Relaxed crystal structures

CsK2H3 (Immm), relaxed in r2SCAN+rVV10:
{"group": "Immm", "cell": {"a": 4.114, "b": 5.411, "c": 14.043}, "sites": [["Cs", "2a", 0, 0, 0], ["K", "4i", 0, 0, 0.3149], ["H", "2c", 0.5, 0.5, 0], ["H", "4j", 0.5, 0, 0.1869]]}

K3MnH5 (I4/mcm), relaxed in r2SCAN+rVV10:
{"group": "I4/mcm", "cell": {"a": 7.458, "c": 11.546}, "sites": [["K", "4a", 0, 0, 0.25], ["K", "8h", 0.681, 0.181, 0], ["Mn", "4b", 0, 0.5, 0.25], ["H", "4c", 0, 0, 0], ["H", "16l", 0.1309, 0.6309, 0.1563]]}

KBeH3 (Pnma), relaxed in r2SCAN+rVV10:
{"group": "Pnma", "cell": {"a": 4.337, "b": 5.33, "c": 11.116}, "sites": [["K", "4c", 0.2591, 0.25, 0.108], ["Be", "4c", 0.692, 0.25, 0.6816], ["H", "4c", 0.8514, 0.25, 0.7973], ["H", "8d", 0.7463, 0.4741, 0.6168]]}

K3H(BH4)2 (P-3m1), relaxed in r2SCAN+rVV10:
{"group": "P-3m1", "cell": {"a": 4.538, "c": 10.39}, "sites": [["K", "2d", "1/3", "2/3", 0.1355], ["K", "1b", 0, 0, 0.5], ["B", "2d", "1/3", "2/3", 0.6836], ["H", "1a", 0, 0, 0], ["H", "2d", "1/3", "2/3", 0.8017], ["H", "6i", 0.48, 0.52, 0.6448]]}

KBeH3 (Pnma), relaxed in r2SCAN:
{"group": "Pnma", "cell": {"a": 4.354, "b": 5.362, "c": 11.277}, "sites": [["K", "4c", 0.2578, 0.25, 0.1067], ["Be", "4c", 0.6948, 0.25, 0.6817], ["H", "4c", 0.8569, 0.25, 0.795], ["H", "8d", 0.747, 0.4725, 0.6173]]}

KBeH3 (P212121), relaxed in r2SCAN+rVV10:
{"group": "P2_12_12_1", "cell": {"a": 4.315, "b": 5.34, "c": 11.261}, "sites": [["K", "4a", 0.2598, 0.2126, 0.8585], ["Be", "4a", 0.6921, 0.2715, 0.4322], ["H", "4a", 0.8513, 0.2308, 0.545], ["H", "4a", 0.7484, 0.5148, 0.3867], ["H", "4a", 0.7431, 0.0716, 0.3522]]}
